Relaxed crystal structures

Fe2VO4 (C2/m), relaxed in r2SCAN+U:
{"group": "C2/m", "cell": {"a": 10.298, "b": 6.029, "c": 5.907, "beta": 124.82}, "sites": [["Fe", "2a", 0, 0, 0], ["Fe", "2c", 0, 0, 0.5], ["Fe", "4i", 0.3819, 0, 0.6295], ["V", "4e", 0.25, 0.25, 0], ["O", "4i", 0.2437, 0, 0.2331], ["O", "4i", 0.2538, 0, 0.7767], ["O", "8j", 0.0143, 0.2484, 0.7584]]}

K2FeVO5 (P21), relaxed in r2SCAN+U:
{"group": "P2_1", "cell": {"a": 5.301, "b": 5.736, "c": 11.215, "beta": 104.73}, "sites": [["K", "2a", 0.5757, 0.502, 0.12], ["K", "2a", 0.1851, 0.598, 0.4172], ["Fe", "2a", 0.0764, -0.0384, 0.0908], ["V", "2a", 0.694, 0.0056, 0.2762], ["O", "2a", 0.8935, 0.208, 0.0058], ["O", "2a", 0.4248, 0.0649, 0.1501], ["O", "2a", 0.9254, 0.8524, 0.2158], ["O", "2a", 0.8151, 0.2557, 0.3416], ["O", "2a", 0.6141, 0.8325, 0.3794]]}

K2FeVO5 (C2), relaxed in r2SCAN+U:
{"group": "C2", "cell": {"a": 10.621, "b": 5.691, "c": 10.877, "beta": 106.24}, "sites": [["K", "4c", 0.5847, 0.4859, 0.1548], ["K", "4c", 0.1474, 0.962, 0.6045], ["Fe", "4c", 0.3466, -0.0059, 0.0431], ["V", "4c", 0.5223, 0.9961, 0.3504], ["O", "2a", 0, 0.5681, 0], ["O", "4c", 0.1994, 0.1799, -0.0221], ["O", "4c", 0.3803, 0.048, 0.2283], ["O", "4c", 0.6399, 0.1659, 0.3281], ["O", "4c", 0.5681, 0.7147, 0.364], ["O", "2b", 0, 0.5962, 0.5]]}

K2CoVO5 (P21), relaxed in r2SCAN+U:
{"group": "P2_1", "cell": {"a": 5.316, "b": 5.815, "c": 10.862, "beta": 105.59}, "sites": [["K", "2a", 0.5597, 0.502, 0.1256], ["K", "2a", 0.1849, 0.5869, 0.4147], ["Co", "2a", 0.0746, 0.9661, 0.0804], ["V", "2a", 0.6957, -0.0022, 0.2688], ["O", "2a", 0.8974, 0.2224, 0.0174], ["O", "2a", 0.4259, 0.06, 0.1371], ["O", "2a", 0.9285, 0.8506, 0.2079], ["O", "2a", 0.8123, 0.2434, 0.3414], ["O", "2a", 0.6144, 0.8189, 0.3711]]}

VO (P3m1), relaxed in r2SCAN+U:
{"group": "P3m1", "cell": {"a": 3.092, "c": 22.303}, "sites": [["V", "1b", "1/3", "2/3", 0.0558], ["V", "1a", 0, 0, 0.1618], ["V", "1c", "2/3", "1/3", 0.2677], ["V", "1c", "2/3", "1/3", 0.3816], ["V", "1c", "2/3", "1/3", 0.4955], ["V", "1b", "1/3", "2/3", 0.6006], ["V", "1b", "1/3", "2/3", 0.7144], ["V", "1b", "1/3", "2/3", 0.8282], ["V", "1b", "1/3", "2/3", 0.942], ["O", "1a", 0, 0, -0.0013], ["O", "1c", "2/3", "1/3", 0.1086], ["O", "1b", "1/3", "2/3", 0.215], ["O", "1a", 0, 0, 0.3249], ["O", "1b", "1/3", "2/3", 0.4383], ["O", "1a", 0, 0, 0.548], ["O", "1c", "2/3", "1/3", 0.6577], ["O", "1a", 0, 0, 0.7713], ["O", "1c", "2/3", "1/3", 0.8851]]}

VO (R3m), relaxed in r2SCAN+U:
{"group": "R3m", "cell": {"a": 3.093, "c": 66.786}, "sites": [["V", "3a", 0, 0, 0.6853], ["V", "3a", 0, 0, 0.0537], ["V", "3a", 0, 0, 0.0918], ["V", "3a", 0, 0, 0.7935], ["V", "3a", 0, 0, 0.8315], ["V", "3a", 0, 0, 0.8696], ["V", "3a", 0, 0, 0.5713], ["V", "3a", 0, 0, 0.6093], ["V", "3a", 0, 0, 0.6473], ["O", "3a", 0, 0, -0.0005], ["O", "3a", 0, 0, 0.3695], ["O", "3a", 0, 0, 0.7394], ["O", "3a", 0, 0, 0.4426], ["O", "3a", 0, 0, 0.1459], ["O", "3a", 0, 0, 0.5171], ["O", "3a", 0, 0, 0.2204], ["O", "3a", 0, 0, 0.9237], ["O", "3a", 0, 0, 0.295]]}
